Relaxed point defects in Lu4Zr3O12 (P-1)

Each is one defect in a periodic cell, named by the atoms that it adds and removes. Nearby atoms may have rearranged, and its site needn't be the most stable one. Unless it was free, the lattice is the bulk crystal's, which may come from another functional.

O in place of one Zr atom (Lu16O49Zr11, charge +3, atomic moments summing to 0.8 μB), loosely relaxed in r2SCAN:
76
Lattice="7.2976 -6.2011 0.0135 7.2701 1.2657 -6.2237 3.2008 11.1422 6.2092" pbc="T T T"
O 14.023 -4.673 -5.9
O 13.874 -3.354 -5.631
Lu 11.521 -3.166 -5.337
O 10.16 -1.507 -5.022
Zr 14.616 -1.522 -4.157
Zr 8.333 -1.481 -4.062
O 7.351 0.402 -4.002
Lu 11.414 -0.039 -3.793
O 12.527 -1.954 -3.663
O 11.323 -4.341 -3.542
O 10.311 1.885 -3.542
O 7.346 3.239 -2.655
O 13.614 3.251 -2.671
O 8.449 5.624 -2.742
O 8.408 -2.927 -2.636
O 9.525 -0.539 -2.647
Lu 9.391 -4.893 -2.4
Lu 8.483 1.421 -2.359
Lu 14.652 1.359 -2.426
Zr 5.246 2.88 -2.055
Zr 11.513 2.876 -2.108
O 11.234 7.074 -1.971
O 5.988 0.89 -1.913
O 12.281 0.929 -1.933
O 10.704 -3.41 -1.112
O 9.707 2.88 -1.112
O 15.92 2.85 -1.15
Lu 14.385 4.486 -0.95
Lu 9.165 -1.709 -0.813
Lu 8.123 4.572 -0.83
O 5.877 4.322 -0.659
O 12.149 4.334 -0.738
O 6.922 -2.012 -0.473
O 2.014 0.301 -0.354
O 8.222 0.513 -0.355
O 7.204 6.727 -0.392
O 13.519 6.656 -0.374
Zr 11.545 6.103 -0.096
O 11.073 9.65 -0.095
Zr 6.282 -0.014 0.015
Zr 12.523 0.017 0.006
O 4.239 -0.462 0.315
O 15.966 5.89 0.332
O 10.564 -0.488 0.355
O 9.572 5.854 0.384
O 10.921 8.282 0.503
O 5.648 1.823 0.695
O 11.919 1.871 0.745
Lu 3.392 1.709 0.828
Lu 9.657 1.748 0.82
Lu 8.559 7.963 0.809
O 1.833 3.342 1.099
O 8.121 3.43 1.072
O 14.384 3.52 1.08
O 5.493 5.333 1.918
O 11.836 5.321 1.863
O 6.488 -0.858 1.961
Zr 6.277 3.376 1.955
Zr 12.536 3.36 2.046
Lu 3.107 4.872 2.372
Lu 9.347 4.961 2.432
Lu 8.255 11.064 2.494
O 4.173 3.006 2.576
O 9.438 9.227 2.611
O 9.288 0.609 2.655
O 10.419 3.059 2.672
O 8.196 6.895 2.664
O 7.476 4.371 3.495
O 6.431 10.499 3.56
O 5.221 8.187 3.664
Lu 6.383 6.289 3.771
O 10.329 6.004 4.098
Zr 3.135 7.744 4.056
Zr 9.486 7.81 4.159
O 7.632 7.756 5.141
Lu 6.084 9.347 5.407

O in place of one Zr atom (Lu16O49Zr11, charge -1, atomic moments summing to 0.9 μB), loosely relaxed in r2SCAN:
76
Lattice="7.2976 -6.2011 0.0135 7.2701 1.2657 -6.2237 3.2008 11.1422 6.2092" pbc="T T T"
O 14.112 -2.94 -5.481
Lu 11.67 -3.182 -5.277
O 10.125 -1.562 -5.143
O 14.826 -2.065 -4.654
O 7.551 0.407 -4.315
Zr 8.298 -1.582 -4.238
Lu 11.507 -0.08 -3.787
O 10.3 1.844 -3.557
O 11.282 -4.368 -3.515
O 12.308 -2.014 -3.455
O 8.357 -3.029 -2.73
O 9.483 -0.633 -2.717
O 13.59 3.229 -2.679
Lu 14.69 1.261 -2.479
O 8.661 5.697 -2.547
Lu 9.472 -4.864 -2.416
Lu 8.43 1.345 -2.425
O 7.278 3.103 -2.378
Zr 11.495 2.872 -2.099
O 5.946 0.82 -1.957
Zr 5.285 2.871 -1.975
O 12.185 0.905 -1.865
O 11.282 7.105 -1.947
O 9.719 2.824 -1.105
O 15.941 2.87 -1.106
O 10.621 -3.38 -1.031
Lu 9.129 -1.682 -0.91
Lu 8.092 4.516 -0.908
Lu 14.369 4.519 -0.863
O 6.909 -1.829 -0.823
O 12.125 4.351 -0.731
O 5.846 4.337 -0.541
O 1.97 0.451 -0.402
O 8.265 0.499 -0.38
O 7.145 6.73 -0.374
O 13.462 6.722 -0.314
Zr 6.302 -0.035 0.039
Zr 5.203 6.187 0.028
Zr 11.484 6.191 0.008
O 4.291 -0.518 0.335
O 10.52 -0.621 0.421
O 9.515 5.719 0.401
O 15.828 5.818 0.364
O 5.625 1.9 0.551
O 10.847 8.084 0.605
Lu 3.453 1.564 0.786
Lu 9.625 1.721 0.838
O 11.854 1.835 0.78
Lu 8.595 7.897 0.788
O 8.804 -3.091 1.043
O 8.108 3.382 1.113
O 7.036 9.612 1.07
O 11.76 5.307 1.937
O 6.377 -0.596 1.96
Zr 6.237 3.347 1.95
O 5.505 5.328 1.981
Zr 12.521 3.333 2.057
Lu 9.306 4.881 2.422
Lu 8.295 11.107 2.41
O 4.11 2.977 2.505
Lu 3.068 4.889 2.509
O 9.393 9.224 2.54
O 9.314 0.655 2.697
O 10.431 3.044 2.715
O 8.233 6.843 2.669
O 7.464 4.345 3.53
O 6.437 10.509 3.515
O 5.313 8.137 3.606
Lu 6.399 6.258 3.838
Zr 9.469 7.85 4.1
Zr 3.195 7.775 4.183
O 10.196 5.861 4.328
O 7.698 7.738 5.148
Lu 6.128 9.417 5.361
O 3.861 9.238 5.582
Zr 3.245 11.033 6.155

O in place of one Zr atom (Lu16O49Zr11, charge -3, atomic moments summing to 0.9 μB), loosely relaxed in r2SCAN:
76
Lattice="7.2976 -6.2011 0.0135 7.2701 1.2657 -6.2237 3.2008 11.1422 6.2092" pbc="T T T"
Lu 11.66 -3.158 -5.348
O 10.067 -1.532 -5.135
O 8.197 3.75 -4.581
O 7.566 0.433 -4.293
Zr 8.262 -1.58 -4.148
Lu 11.523 -0.079 -3.81
O 11.275 -4.374 -3.573
O 12.321 -2.018 -3.536
O 10.371 1.855 -3.524
O 9.506 -0.624 -2.687
O 8.348 -3.025 -2.643
O 13.617 3.204 -2.63
Lu 8.474 1.382 -2.45
O 8.688 5.713 -2.469
Lu 9.461 -4.873 -2.427
Lu 14.691 1.234 -2.445
O 7.254 3.057 -2.269
Zr 5.255 2.878 -2.047
Zr 11.529 2.852 -2.029
O 5.841 0.809 -1.927
O 12.241 0.879 -1.875
O 11.271 7.139 -1.936
O 10.638 -3.384 -1.075
O 9.724 2.844 -1.097
O 15.93 2.812 -1.085
Lu 9.125 -1.667 -0.872
Lu 8.056 4.5 -0.884
O 6.92 -1.774 -0.823
Lu 14.392 4.496 -0.83
O 12.146 4.362 -0.705
O 5.777 4.383 -0.627
O 1.963 0.499 -0.382
O 8.24 0.537 -0.408
O 13.482 6.71 -0.361
O 7.154 6.722 -0.303
Zr 7.268 -6.132 0.008
Zr 6.272 -0.021 0.029
Zr 5.209 6.192 0.033
Zr 11.491 6.216 -0.007
O 6.418 -4.303 0.116
O 4.27 -0.517 0.336
O 10.515 -0.549 0.436
O 15.825 5.621 0.392
O 9.532 5.723 0.402
O 5.6 1.926 0.62
O 10.872 8.097 0.642
O 11.83 1.883 0.672
Lu 3.416 1.637 0.814
Lu 9.61 1.708 0.83
Lu 8.627 7.898 0.86
O 1.864 3.359 1.133
O 8.069 3.376 1.108
O 7.017 9.54 1.084
O 11.801 5.314 1.88
O 6.381 -0.569 1.966
Zr 6.234 3.321 2.026
Zr 12.493 3.338 2.018
O 5.508 5.316 1.971
Lu 9.306 4.875 2.405
Lu 8.27 11.05 2.439
Lu 3.05 4.899 2.52
O 4.154 3.007 2.633
O 10.402 3.022 2.63
O 9.396 9.205 2.596
O 9.28 0.657 2.692
O 8.268 6.807 2.728
O 7.466 4.331 3.549
O 5.255 8.127 3.534
O 6.383 10.5 3.501
Lu 6.384 6.282 3.821
O 10.327 5.739 4.162
Zr 3.175 7.829 4.181
Zr 9.47 7.714 4.329
O 7.527 7.83 5.051
Lu 6.026 9.463 5.376
O 3.778 9.328 5.468

Lu in place of one O atom (Lu17O47Zr12, charge +1), loosely relaxed in r2SCAN:
76
Lattice="7.2976 -6.2011 0.0135 7.2701 1.2657 -6.2237 3.2008 11.1422 6.2092" pbc="T T T"
Lu 11.694 -3.234 -5.335
O 13.927 -3.152 -5.282
O 10.175 -1.574 -5.096
O 7.524 0.343 -4.263
Zr 8.316 -1.66 -4.198
Zr 14.505 -1.556 -3.903
Lu 11.411 -0.083 -3.779
O 11.393 -4.322 -3.475
O 10.338 1.846 -3.52
O 12.426 -1.946 -3.385
O 9.501 -0.562 -2.755
O 8.382 -3.066 -2.662
O 13.594 3.2 -2.727
O 8.537 5.579 -2.686
Lu 9.589 -4.925 -2.586
Lu 8.437 1.404 -2.485
Lu 14.722 1.383 -2.451
O 7.275 3.198 -2.398
Zr 11.517 2.868 -2.053
O 5.967 0.847 -1.913
O 12.248 0.897 -1.882
O 11.24 7.075 -1.945
Zr 5.24 2.831 -1.822
O 9.704 2.866 -1.115
O 15.947 2.859 -1.134
O 10.555 -3.332 -0.992
O 6.91 -1.799 -0.877
Lu 14.355 4.492 -0.86
Lu 9.28 -1.332 -0.85
Lu 8.141 4.522 -0.765
O 12.144 4.354 -0.75
O 11.163 10.42 -0.611
O 5.87 4.349 -0.495
Lu 8.12 -3.758 -0.371
O 1.932 0.483 -0.434
O 8.264 0.588 -0.393
O 7.243 6.712 -0.441
O 13.478 6.698 -0.323
Zr 6.318 -0.047 0.005
Zr 11.507 6.182 -0.011
Zr 5.303 6.272 0.031
Zr 10.401 12.167 -0.007
O 4.322 -0.513 0.374
O 10.616 -0.406 0.437
O 9.553 5.698 0.421
O 15.761 5.673 0.379
O 5.644 1.908 0.515
O 10.899 8.038 0.635
O 11.904 1.923 0.683
Lu 8.645 7.901 0.765
Lu 3.467 1.568 0.86
Lu 9.673 1.773 0.857
O 8.12 3.396 1.139
O 7.049 9.571 1.069
O 11.797 5.282 1.938
O 6.475 -0.87 1.993
Zr 6.234 3.374 1.952
O 5.476 5.34 1.974
Zr 12.561 3.307 2.051
Lu 3.122 4.893 2.425
O 9.419 9.214 2.438
Lu 8.351 11.075 2.42
O 4.144 2.979 2.544
Lu 9.314 4.898 2.487
O 8.13 6.802 2.576
O 9.312 0.621 2.684
O 10.436 3.029 2.695
O 7.441 4.324 3.526
O 6.511 10.485 3.529
O 5.302 8.128 3.584
Lu 6.361 6.238 3.827
Zr 9.289 7.879 4.009
Zr 3.22 7.778 4.166
O 10.102 5.905 4.443
O 7.606 7.749 5.123
Lu 6.113 9.416 5.39

Lu in place of one O atom (Lu17O47Zr12, charge +3), loosely relaxed in r2SCAN:
76
Lattice="7.2976 -6.2011 0.0135 7.2701 1.2657 -6.2237 3.2008 11.1422 6.2092" pbc="T T T"
Lu 11.705 -3.23 -5.362
O 14.025 -3.177 -5.307
O 10.168 -1.573 -5.105
O 7.511 0.341 -4.27
Zr 8.323 -1.641 -4.226
Zr 14.495 -1.556 -3.919
Lu 11.415 -0.069 -3.795
O 11.348 -4.297 -3.493
O 12.428 -1.962 -3.459
O 10.339 1.861 -3.531
O 9.52 -0.551 -2.76
O 13.6 3.203 -2.667
O 8.528 5.563 -2.705
Lu 9.542 -4.933 -2.636
O 8.342 -3.027 -2.631
Lu 8.449 1.418 -2.49
Lu 14.722 1.378 -2.447
O 7.26 3.206 -2.448
Zr 11.52 2.854 -2.009
O 5.924 0.847 -1.907
O 12.245 0.871 -1.902
Zr 5.224 2.847 -1.884
O 11.244 7.086 -1.945
O 9.677 2.85 -1.125
O 15.955 2.865 -1.126
O 10.545 -3.346 -0.963
Lu 9.308 -1.321 -0.88
Lu 8.134 4.519 -0.773
Lu 14.346 4.49 -0.849
O 6.995 -1.949 -0.673
O 12.137 4.358 -0.723
O 11.15 10.435 -0.608
O 5.834 4.33 -0.55
Lu 8.265 -3.742 -0.384
O 1.888 0.532 -0.36
O 8.256 0.549 -0.437
O 7.234 6.706 -0.435
O 13.464 6.729 -0.326
Zr 6.305 -0.047 -0.019
Zr 11.495 6.188 -0.021
Zr 5.299 6.255 0.027
Zr 10.369 12.15 0.026
O 4.317 -0.497 0.351
O 9.535 5.715 0.401
O 15.737 5.698 0.388
O 10.606 -0.417 0.452
O 5.724 1.845 0.618
O 11.883 1.924 0.636
Lu 8.63 7.91 0.747
O 10.881 8.038 0.687
Lu 9.655 1.753 0.847
Lu 3.583 1.583 0.889
O 8.124 3.407 1.137
O 7.052 9.57 1.086
O 11.753 5.269 1.928
O 6.497 -0.886 1.971
Zr 12.537 3.292 2.021
Zr 6.269 3.367 2.017
O 5.496 5.335 1.969
Lu 3.139 4.886 2.446
Lu 9.323 4.87 2.438
Lu 8.291 11.083 2.42
O 9.392 9.236 2.508
O 4.172 2.974 2.567
O 8.177 6.819 2.61
O 9.311 0.611 2.687
O 10.431 3.017 2.675
O 7.461 4.335 3.541
O 6.46 10.51 3.532
O 5.302 8.133 3.574
Lu 6.343 6.237 3.829
Zr 9.276 7.863 3.958
Zr 3.207 7.781 4.149
O 10.131 5.974 4.441
O 7.641 7.794 5.109
Lu 6.095 9.417 5.381

Lu in place of one O atom (Lu17O47Zr12, charge +5), loosely relaxed in r2SCAN:
76
Lattice="7.2976 -6.2011 0.0135 7.2701 1.2657 -6.2237 3.2008 11.1422 6.2092" pbc="T T T"
Lu 11.685 -3.253 -5.373
O 14.078 -3.185 -5.265
O 10.167 -1.602 -5.112
Zr 8.281 -1.603 -4.276
O 7.44 0.351 -4.275
O 13.589 0.487 -4.122
Zr 14.307 -1.484 -3.989
Lu 11.337 -0.053 -3.799
O 10.254 1.888 -3.636
O 11.386 -4.247 -3.446
O 12.402 -1.895 -3.384
O 8.514 5.517 -2.898
O 9.44 -0.546 -2.836
O 13.554 3.209 -2.717
O 8.208 -2.93 -2.47
Lu 8.409 1.422 -2.517
Lu 14.761 1.437 -2.498
O 7.213 3.216 -2.495
Zr 11.467 2.887 -2.113
O 5.963 0.802 -1.867
O 11.254 7.146 -1.914
O 12.011 0.872 -1.832
Zr 5.297 2.817 -1.84
O 9.662 2.873 -1.175
O 15.959 2.907 -1.146
O 10.467 -3.365 -0.864
Lu 9.444 -1.301 -0.937
Lu 14.314 4.496 -0.878
O 12.095 4.363 -0.794
Lu 8.135 4.523 -0.847
Lu 8.223 -3.861 -0.499
O 8.312 0.557 -0.491
O 5.842 4.284 -0.468
O 7.22 6.703 -0.547
O 11.162 10.343 -0.476
O 1.906 0.457 -0.349
O 13.456 6.733 -0.33
Zr 11.482 6.168 -0.006
Zr 5.29 6.275 0.008
Zr 10.352 12.091 0.023
Zr 6.431 -0.033 0.082
O 7.672 -1.961 0.256
O 4.423 -0.57 0.292
O 9.512 5.704 0.346
O 15.719 5.721 0.374
O 10.622 -0.449 0.507
O 5.804 1.798 0.593
O 11.914 1.884 0.733
Lu 8.599 7.915 0.68
Lu 3.672 1.445 0.778
Lu 9.688 1.764 0.807
O 10.853 7.95 0.822
O 8.13 3.406 1.093
O 7.05 9.587 1.067
O 11.769 5.271 1.908
Zr 12.565 3.295 2.037
Zr 6.263 3.399 1.96
O 5.484 5.355 1.994
O 4.108 2.966 2.399
Lu 9.295 4.828 2.376
Lu 8.297 11.1 2.425
Lu 3.223 4.955 2.505
O 8.121 6.785 2.539
O 9.351 9.245 2.5
O 9.335 0.643 2.671
O 10.45 3.048 2.685
O 7.446 4.336 3.507
Lu 12.763 6.226 3.519
O 6.458 10.556 3.537
O 5.329 8.169 3.63
Lu 6.299 6.226 3.835
Zr 9.211 7.764 3.811
Zr 3.215 7.83 4.136
O 10.147 5.951 4.423
O 7.76 7.839 5.137
Lu 6.119 9.419 5.384

Lu in place of one O atom (Lu17O47Zr12, charge -1), loosely relaxed in r2SCAN:
76
Lattice="7.2976 -6.2011 0.0135 7.2701 1.2657 -6.2237 3.2008 11.1422 6.2092" pbc="T T T"
Zr 7.255 1.208 -6.106
Lu 11.638 -3.256 -5.317
O 13.755 -3.016 -5.341
O 10.16 -1.579 -5.112
Zr 8.307 -1.632 -4.205
O 7.493 0.349 -4.201
Zr 14.495 -1.616 -3.926
Lu 11.445 -0.114 -3.776
O 11.369 -4.333 -3.45
O 10.441 1.823 -3.494
O 12.387 -1.957 -3.259
O 9.511 -0.531 -2.799
O 13.615 3.198 -2.751
O 8.415 -3.011 -2.673
O 8.536 5.577 -2.668
Lu 9.552 -4.927 -2.556
Lu 14.723 1.359 -2.453
Lu 8.492 1.458 -2.538
O 7.24 3.17 -2.34
Zr 11.57 2.874 -2.055
O 5.91 0.8 -1.884
O 12.294 0.899 -1.866
O 11.21 7.074 -1.946
Zr 5.219 2.788 -1.771
O 15.933 2.839 -1.141
O 9.74 2.894 -1.125
O 10.552 -3.342 -0.942
O 6.894 -1.813 -0.92
Lu 9.245 -1.343 -0.905
Lu 14.403 4.512 -0.858
Lu 8.135 4.516 -0.772
O 12.183 4.347 -0.726
O 2.05 0.433 -0.532
O 8.265 0.62 -0.435
O 5.893 4.306 -0.383
O 7.244 6.691 -0.428
O 13.452 6.707 -0.357
Lu 8.19 -3.772 -0.31
Zr 6.353 -0.088 0.022
Zr 11.497 6.185 -0.032
Zr 5.293 6.251 0.038
O 4.346 -0.56 0.387
O 10.611 -0.424 0.402
O 9.551 5.693 0.422
O 15.725 5.702 0.402
O 5.646 1.875 0.535
O 10.894 8.044 0.615
O 11.899 1.899 0.691
Lu 9.671 1.76 0.845
Lu 8.643 7.902 0.759
Lu 3.471 1.511 0.86
O 7.045 9.541 1.039
O 8.137 3.389 1.14
Zr 6.225 3.389 1.912
O 11.785 5.284 1.921
O 6.461 -0.894 2.01
Zr 12.561 3.318 2.032
O 5.463 5.36 1.987
Lu 3.071 4.879 2.398
O 9.402 9.196 2.438
Lu 8.349 11.084 2.414
Lu 9.33 4.899 2.49
O 4.162 2.993 2.555
O 8.14 6.802 2.575
O 9.3 0.627 2.668
O 10.438 3.034 2.684
O 7.445 4.334 3.511
O 6.502 10.454 3.475
O 5.296 8.122 3.562
Lu 6.358 6.247 3.818
Zr 9.297 7.871 4.021
Zr 3.233 7.816 4.196
O 10.158 5.964 4.398
O 7.59 7.742 5.092
Lu 6.078 9.446 5.376
O 3.859 9.205 5.59

Lu in place of one O atom (Lu17O47Zr12, charge -3, atomic moments summing to 1.5 μB), loosely relaxed in r2SCAN:
76
Lattice="7.2976 -6.2011 0.0135 7.2701 1.2657 -6.2237 3.2008 11.1422 6.2092" pbc="T T T"
Zr 7.338 1.415 -6.108
Lu 11.698 -3.235 -5.468
O 10.065 -1.685 -5.129
O 7.39 0.208 -4.339
Zr 14.716 -1.882 -4.216
Zr 8.244 -1.662 -4.206
O 12.62 -1.988 -3.929
O 11.276 -4.289 -3.573
Lu 11.419 -0.189 -3.598
O 10.492 1.846 -3.459
Lu 8.479 1.454 -2.935
O 9.374 -0.53 -2.783
O 8.418 -3.073 -2.731
O 8.545 5.577 -2.717
O 13.61 3.254 -2.553
Lu 14.673 1.345 -2.509
Lu 9.492 -4.93 -2.432
O 7.256 3.259 -2.426
Zr 5.004 3.219 -2.121
O 12.374 0.985 -1.947
Zr 11.527 2.872 -1.92
O 11.211 7.085 -1.898
O 5.988 0.809 -1.806
O 3.353 2.677 -1.06
O 9.582 2.792 -1.08
O 15.92 2.862 -1.08
O 7.128 -1.794 -0.877
Lu 9.369 -1.71 -0.946
Lu 14.412 4.546 -0.811
Lu 8.213 4.743 -0.821
O 12.145 4.393 -0.634
Lu 7.113 2.187 -0.468
O 2.031 0.419 -0.442
O 7.203 6.678 -0.438
O 13.468 6.728 -0.427
Zr 12.474 -0.168 -0.169
O 6.033 4.124 -0.243
Zr 11.538 6.243 0.019
Zr 6.17 -0.359 0.089
O 6.606 -4.092 0.188
O 10.483 -0.362 0.399
O 15.816 5.805 0.401
O 4.197 -0.632 0.507
O 9.577 5.738 0.454
O 10.777 8.125 0.541
O 11.935 1.916 0.567
Lu 3.312 1.621 0.884
O 5.564 1.69 0.949
Lu 9.766 1.681 0.923
Lu 8.572 7.926 0.859
O 1.929 3.476 1.046
O 7.08 9.609 1.093
O 8.133 3.347 1.175
O 11.831 5.292 1.907
O 6.592 -1.002 1.974
Zr 12.537 3.309 2.009
O 5.394 5.36 1.976
Zr 6.166 3.398 2.076
Lu 3.076 4.908 2.412
Lu 9.34 4.845 2.466
Lu 8.35 11.121 2.495
O 9.358 9.145 2.649
O 10.464 3.002 2.669
O 8.259 6.775 2.681
O 9.339 0.642 2.765
O 4.125 3.04 2.773
O 7.463 4.352 3.543
O 5.282 8.119 3.549
O 6.463 10.477 3.516
Lu 6.391 6.291 3.751
O 10.308 5.784 4.21
Zr 9.532 7.728 4.267
Zr 3.215 7.809 4.294
O 7.606 7.806 5.036
Lu 6.045 9.425 5.399
O 3.837 9.315 5.537

Lu in place of one O atom (Lu17O47Zr12, charge +2, atomic moments summing to 0.8 μB), loosely relaxed in r2SCAN:
76
Lattice="7.2976 -6.2011 0.0135 7.2701 1.2657 -6.2237 3.2008 11.1422 6.2092" pbc="T T T"
Lu 11.701 -3.231 -5.354
O 13.977 -3.167 -5.299
O 10.173 -1.571 -5.099
O 7.519 0.349 -4.268
Zr 8.318 -1.648 -4.217
Zr 14.504 -1.558 -3.921
Lu 11.409 -0.072 -3.789
O 11.371 -4.311 -3.492
O 10.332 1.858 -3.528
O 12.429 -1.953 -3.437
O 9.51 -0.557 -2.752
O 8.369 -3.048 -2.664
O 13.596 3.199 -2.69
O 8.531 5.567 -2.698
Lu 9.569 -4.932 -2.617
Lu 8.443 1.413 -2.486
Lu 14.723 1.377 -2.446
O 7.269 3.208 -2.438
Zr 11.516 2.861 -2.028
O 5.938 0.852 -1.912
O 12.246 0.882 -1.897
Zr 5.224 2.847 -1.866
O 11.243 7.078 -1.946
O 9.688 2.862 -1.121
O 15.951 2.858 -1.126
O 10.553 -3.344 -0.993
Lu 9.276 -1.331 -0.859
Lu 14.349 4.486 -0.851
Lu 8.138 4.522 -0.767
O 6.992 -1.845 -0.741
O 12.139 4.355 -0.735
O 11.155 10.417 -0.601
O 5.845 4.345 -0.544
Lu 8.176 -3.758 -0.414
O 1.911 0.498 -0.395
O 8.259 0.582 -0.414
O 7.237 6.708 -0.432
O 13.472 6.713 -0.325
Zr 6.3 -0.031 -0.018
Zr 11.501 6.186 -0.015
Zr 5.297 6.262 0.029
Zr 10.381 12.148 0.004
O 4.317 -0.496 0.366
O 10.607 -0.417 0.448
O 9.545 5.706 0.411
O 15.749 5.677 0.382
O 5.676 1.884 0.577
O 11.891 1.924 0.654
O 10.889 8.038 0.659
Lu 8.638 7.903 0.767
Lu 3.512 1.586 0.869
Lu 9.663 1.766 0.853
O 8.117 3.404 1.139
O 7.051 9.568 1.081
O 11.776 5.272 1.932
O 6.5 -0.883 1.973
Zr 12.547 3.296 2.035
Zr 6.252 3.368 1.996
O 5.49 5.337 1.97
Lu 3.132 4.889 2.44
Lu 8.32 11.074 2.416
Lu 9.319 4.887 2.467
O 9.411 9.228 2.485
O 4.156 2.976 2.561
O 8.166 6.812 2.607
O 9.31 0.615 2.687
O 10.433 3.021 2.688
O 7.451 4.326 3.539
O 6.485 10.497 3.53
O 5.301 8.131 3.582
Lu 6.363 6.243 3.829
Zr 9.303 7.875 4.011
Zr 3.212 7.775 4.16
O 10.127 5.902 4.443
O 7.626 7.777 5.124
Lu 6.101 9.422 5.389

Lu in place of one O atom (Lu17O47Zr12, charge +4, atomic moments summing to 0.5 μB), loosely relaxed in r2SCAN:
76
Lattice="7.2976 -6.2011 0.0135 7.2701 1.2657 -6.2237 3.2008 11.1422 6.2092" pbc="T T T"
Lu 11.681 -3.244 -5.358
O 14.059 -3.176 -5.269
O 10.175 -1.582 -5.099
Zr 8.313 -1.639 -4.251
O 7.499 0.348 -4.269
Zr 14.4 -1.576 -3.922
Lu 11.395 -0.06 -3.796
O 10.305 1.87 -3.556
O 11.375 -4.271 -3.459
O 12.426 -1.93 -3.397
O 9.503 -0.535 -2.786
O 8.525 5.528 -2.783
O 13.584 3.206 -2.705
O 8.346 -3.014 -2.614
Lu 8.439 1.421 -2.483
Lu 14.729 1.392 -2.465
O 7.237 3.203 -2.441
Zr 11.503 2.869 -2.042
O 5.942 0.823 -1.905
O 12.201 0.882 -1.897
O 11.255 7.107 -1.932
Zr 5.246 2.822 -1.823
O 9.673 2.854 -1.137
O 15.949 2.873 -1.129
O 10.512 -3.343 -0.899
Lu 9.322 -1.307 -0.933
Lu 14.342 4.489 -0.861
O 12.125 4.368 -0.761
Lu 8.142 4.528 -0.789
O 7.073 -1.974 -0.575
O 11.159 10.41 -0.566
O 5.842 4.322 -0.512
O 7.228 6.7 -0.467
Lu 8.269 -3.795 -0.423
O 1.907 0.496 -0.36
O 8.272 0.545 -0.435
O 13.46 6.73 -0.314
Zr 6.333 -0.053 -0.015
Zr 11.49 6.183 -0.014
Zr 5.287 6.26 0.018
Zr 10.374 12.125 0.032
O 4.345 -0.518 0.344
O 9.527 5.717 0.393
O 15.737 5.716 0.378
O 10.599 -0.46 0.463
O 5.734 1.851 0.562
O 11.878 1.912 0.66
Lu 8.611 7.908 0.74
O 10.863 8.025 0.702
Lu 9.655 1.761 0.844
Lu 3.621 1.515 0.857
O 8.124 3.411 1.124
O 7.048 9.577 1.081
O 11.754 5.265 1.922
O 6.475 -0.883 1.982
Zr 12.542 3.284 2.03
Zr 6.263 3.386 1.987
O 5.492 5.356 1.982
Lu 9.306 4.864 2.424
Lu 8.291 11.092 2.41
O 4.141 2.971 2.499
Lu 3.188 4.927 2.485
O 9.39 9.251 2.516
O 8.19 6.824 2.623
O 9.32 0.618 2.688
O 10.431 3.03 2.691
O 7.452 4.337 3.53
Lu 12.762 6.205 3.538
O 6.469 10.517 3.533
O 5.308 8.144 3.593
Lu 6.35 6.243 3.841
Zr 9.268 7.878 3.95
Zr 3.205 7.796 4.158
O 10.159 6.007 4.471
O 7.664 7.801 5.13
Lu 6.104 9.417 5.383

Lu in place of one O atom (Lu17O47Zr12, charge -2, atomic moments summing to 0.8 μB), loosely relaxed in r2SCAN:
76
Lattice="7.2976 -6.2011 0.0135 7.2701 1.2657 -6.2237 3.2008 11.1422 6.2092" pbc="T T T"
Zr 7.331 1.423 -6.097
Lu 11.684 -3.231 -5.493
O 10.079 -1.667 -5.134
O 7.406 0.21 -4.31
Zr 14.713 -1.892 -4.231
Zr 8.256 -1.662 -4.212
O 12.578 -2.028 -3.89
O 11.243 -4.289 -3.583
Lu 11.455 -0.152 -3.636
O 10.491 1.865 -3.487
Lu 8.499 1.457 -2.927
O 9.437 -0.544 -2.778
O 8.408 -3.058 -2.719
O 8.53 5.574 -2.734
Lu 14.68 1.35 -2.504
O 13.603 3.248 -2.549
Lu 9.447 -4.941 -2.432
O 7.254 3.273 -2.421
Zr 5.014 3.108 -2.186
O 12.353 0.978 -1.937
Zr 11.53 2.869 -1.927
O 11.212 7.079 -1.9
O 5.959 0.978 -1.804
O 10.648 -3.498 -1.092
O 9.576 2.753 -1.081
O 15.914 2.849 -1.081
O 7.092 -1.755 -0.901
Lu 9.318 -1.693 -0.936
Lu 14.409 4.54 -0.808
Lu 8.213 4.745 -0.829
O 12.136 4.373 -0.627
O 2.021 0.437 -0.43
Lu 7.188 2.182 -0.447
O 7.196 6.661 -0.445
O 13.466 6.714 -0.43
Zr 12.483 -0.192 -0.162
O 6.029 4.074 -0.238
Zr 11.534 6.233 0.015
Zr 6.168 -0.336 0.109
O 6.599 -4.067 0.19
O 10.492 -0.39 0.389
O 15.818 5.807 0.411
O 4.194 -0.596 0.491
O 9.571 5.736 0.452
O 11.967 1.877 0.603
O 10.788 8.118 0.551
Lu 3.336 1.64 0.86
Lu 9.81 1.669 0.941
Lu 8.576 7.921 0.858
O 5.608 1.699 0.951
O 1.921 3.454 1.041
O 7.089 9.62 1.1
O 8.147 3.329 1.194
O 11.817 5.282 1.909
O 6.54 -1.014 1.981
Zr 12.546 3.304 2.021
O 5.41 5.361 1.968
Zr 6.171 3.405 2.091
Lu 3.073 4.905 2.415
Lu 9.347 4.841 2.468
Lu 8.342 11.114 2.472
O 9.356 9.154 2.639
O 10.472 2.997 2.678
O 8.263 6.776 2.685
O 9.343 0.635 2.768
O 4.135 3.043 2.76
O 7.453 4.349 3.543
O 6.467 10.49 3.522
O 5.282 8.127 3.572
Lu 6.388 6.295 3.752
O 10.303 5.79 4.22
Zr 9.517 7.735 4.252
Zr 3.217 7.811 4.302
O 7.599 7.811 5.033
Lu 6.036 9.433 5.397
O 3.828 9.32 5.556
